Relaxed point defects in Al2WCr2O12 (P-1)

Each is one defect in a periodic cell, named by the atoms that it adds and removes. Nearby atoms may have rearranged, and its site needn't be the most stable one. Unless it was free, the lattice is the bulk crystal's, which may come from another functional.

One interstitial Cu atom (Al8Cr8CuO48W4, net moment 1 μB), relaxed in r2SCAN with the lattice free:
69
Lattice="0.1044 -4.933 7.2253 9.0403 -5.0653 7.2666 0.8101 0.3793 21.676" pbc="T T T"
O 1.828 -2.2 3.291
O 2.635 -4.384 6.696
O 3.543 -2.066 7.487
O 0.858 -2.829 7.714
Al 2.512 -3.446 8.306
O 4.126 -4.296 8.861
O 1.578 -4.869 9.117
W 5.863 -4.572 9.055
O 2.489 -2.378 9.881
Cr 1.443 -5.567 10.591
O 6.21 -5.344 10.611
Cr 3.473 -1.643 10.972
O 8.82 -5.584 11.119
O 2.385 -4.756 11.646
Al 7.196 -6.082 12.036
O 3.337 -2.378 12.421
O 7.208 -4.373 12.838
O 0.795 -2.87 12.775
O 5.609 -6.567 12.945
Al 2.374 -3.756 13.272
O 8.181 -6.828 13.42
O 4.01 -4.56 13.71
Cu 8.668 -8.821 13.794
O 1.396 -5.119 14.074
Cr 4.76 -5.924 14.202
Cr 9.212 -6.291 14.708
O 2.432 -2.832 14.884
O 5.772 -5.555 15.438
O 8.359 -5.75 16.018
O 6.807 -7.954 16.112
W 1.84 -1.833 16.208
Al 6.797 -6.224 16.894
O 5.131 -6.728 17.71
O 6.713 -4.552 17.788
O 2.179 -2.615 17.764
O 3.172 -4.994 18.338
O 7.697 -6.952 18.355
O 4.754 -2.814 18.367
Al 3.106 -3.336 19.209
W 8.085 -7.719 19.903
O 3.126 -1.628 19.999
O 1.534 -3.791 20.152
O 4.126 -4.027 20.666
O 7.509 -6.692 21.219
Cr 0.701 -3.179 21.434
Cr 5.137 -3.634 21.893
O 8.554 -4.402 22.014
O 5.926 -4.975 22.382
O 1.724 -2.802 22.648
Al 7.544 -5.803 22.836
O 4.297 -2.996 23.159
O 9.134 -6.657 23.312
O 2.743 -5.189 23.302
O 6.571 -7.192 23.652
Al 2.745 -3.479 24.098
O 7.508 -4.831 24.475
O 1.096 -3.969 24.95
Cr 6.416 -7.902 25.113
O 3.688 -4.208 25.522
O 7.383 -7.122 26.189
W 4.056 -5.003 27.061
O 8.418 -4.619 27.081
O 5.811 -5.211 27.226
Al 7.348 -6.09 27.782
O 8.966 -6.873 28.257
O 6.319 -7.469 28.589
O 7.309 -5.197 29.414
Cr 8.584 -8.918 32.714
O 8.071 -7.362 32.777
